Relaxed crystal structures

Hf3SnO8 (P1), relaxed in HSE06:
{"group": "P1", "cell": {"a": 5.136, "b": 5.089, "c": 5.391, "alpha": 89.61, "beta": 97.21, "gamma": 88.4}, "sites": [["Sn", "1a", 0.276, 0.04, 0.208], ["Hf", "1a", 0.749, 0.5512, 0.3112], ["Hf", "1a", 0.7445, 0.9866, 0.8039], ["Hf", "1a", 0.2889, 0.4852, 0.7302], ["O", "1a", 0.0997, 0.327, 0.3878], ["O", "1a", 0.9574, 0.8169, 0.1375], ["O", "1a", 0.9632, 0.7211, 0.6363], ["O", "1a", 0.0799, 0.2105, 0.8828], ["O", "1a", 0.4754, 0.8051, 0.4819], ["O", "1a", 0.5649, 0.2587, 0.0747], ["O", "1a", 0.6004, 0.3068, 0.5877], ["O", "1a", 0.4756, 0.7571, 0.984]]}

Ti3GeO8 (Immm), relaxed in HSE06:
{"group": "Immm", "cell": {"a": 5.861, "b": 6.41, "c": 6.423}, "sites": [["Ge", "2a", 0, 0, 0], ["Ti", "2b", 0, 0.5, 0.5], ["Ti", "4f", 0.2512, 0.5, 0], ["O", "4g", 0, 0.3019, 0], ["O", "4h", 0, 0.1959, 0.5], ["O", "8m", 0.2424, 0, 0.1924]]}
